Relaxed structures: Li2WF6

In Li2WF6, every W atom was replaced by Nb, Mo, Sn or Hf. Each began in the structure of Li2WF6, and the atoms and the lattice relaxed within its symmetry.

Li2WF6 (P312), relaxed in MS-B86bl (VASP) (doubtful: it relaxed to a cell whose proportions differ from the given one's by over 8%):
{"group": "P312", "cell": {"a": 5.24, "c": 4.593}, "sites": [["F", "6l", 0.3225, 0.0028, 0.2309], ["Li", "1d", "1/3", "2/3", 0.5], ["Li", "1e", "2/3", "1/3", 0], ["W", "1a", 0, 0, 0]]}

Li2NbF6 (P312), relaxed in r2SCAN (VASP):
{"group": "P312", "cell": {"a": 5.207, "c": 4.19}, "sites": [["F", "6l", 0.3313, 0.0017, 0.2366], ["Li", "1d", "1/3", "2/3", 0.5], ["Li", "1e", "2/3", "1/3", 0], ["Nb", "1a", 0, 0, 0]]}

Li2NbF6 (P312), relaxed in PBEsol (VASP):
{"group": "P312", "cell": {"a": 5.145, "c": 4.423}, "sites": [["F", "6l", 0.3276, 0.0026, 0.2375], ["Li", "1d", "1/3", "2/3", 0.5], ["Li", "1e", "2/3", "1/3", 0], ["Nb", "1a", 0, 0, 0]]}

Li2NbF6 (P312), relaxed in MS-B86bl (VASP):
{"group": "P312", "cell": {"a": 5.306, "c": 4.504}, "sites": [["F", "6l", 0.3239, 0.0033, 0.2284], ["Li", "1d", "1/3", "2/3", 0.5], ["Li", "1e", "2/3", "1/3", 0], ["Nb", "1a", 0, 0, 0]]}

Li2MoF6 (P312), spin-polarized, relaxed in PBEsol (VASP):
{"group": "P312", "cell": {"a": 5.096, "c": 4.469}, "sites": [["F", "6l", 0.3252, 0.0027, 0.2371], ["Li", "1d", "1/3", "2/3", 0.5], ["Li", "1e", "2/3", "1/3", 0], ["Mo", "1a", 0, 0, 0]]}

Li2MoF6 (P312), spin-polarized, relaxed in MS-B86bl (VASP):
{"group": "P312", "cell": {"a": 5.191, "c": 4.701}, "sites": [["F", "6l", 0.3191, 0.0035, 0.2332], ["Li", "1d", "1/3", "2/3", 0.5], ["Li", "1e", "2/3", "1/3", 0], ["Mo", "1a", 0, 0, 0]]}

Li2SnF6 (P312), relaxed in r2SCAN (VASP):
{"group": "P312", "cell": {"a": 5.087, "c": 4.467}, "sites": [["F", "6l", 0.3299, 0.0046, 0.2407], ["Li", "1d", "1/3", "2/3", 0.5], ["Li", "1e", "2/3", "1/3", 0], ["Sn", "1a", 0, 0, 0]]}

Li2SnF6 (P312), relaxed in PBEsol (VASP):
{"group": "P312", "cell": {"a": 5.13, "c": 4.514}, "sites": [["F", "6l", 0.3285, 0.0055, 0.2391], ["Li", "1d", "1/3", "2/3", 0.5], ["Li", "1e", "2/3", "1/3", 0], ["Sn", "1a", 0, 0, 0]]}

Li2SnF6 (P312), relaxed in MS-B86bl (VASP):
{"group": "P312", "cell": {"a": 5.237, "c": 4.695}, "sites": [["F", "6l", 0.3229, 0.006, 0.2323], ["Li", "1d", "1/3", "2/3", 0.5], ["Li", "1e", "2/3", "1/3", 0], ["Sn", "1a", 0, 0, 0]]}

Li2HfF6 (P312), relaxed in r2SCAN (VASP):
{"group": "P312", "cell": {"a": 5.107, "c": 4.484}, "sites": [["F", "6l", 0.3301, 0.0035, 0.2403], ["Hf", "1a", 0, 0, 0], ["Li", "1d", "1/3", "2/3", 0.5], ["Li", "1e", "2/3", "1/3", 0]]}

Li2HfF6 (P312), relaxed in PBEsol (VASP):
{"group": "P312", "cell": {"a": 5.141, "c": 4.529}, "sites": [["F", "6l", 0.3279, 0.004, 0.2385], ["Hf", "1a", 0, 0, 0], ["Li", "1d", "1/3", "2/3", 0.5], ["Li", "1e", "2/3", "1/3", 0]]}

Li2HfF6 (P312), relaxed in MS-B86bl (VASP):
{"group": "P312", "cell": {"a": 5.256, "c": 4.702}, "sites": [["F", "6l", 0.3224, 0.0049, 0.2319], ["Hf", "1a", 0, 0, 0], ["Li", "1d", "1/3", "2/3", 0.5], ["Li", "1e", "2/3", "1/3", 0]]}
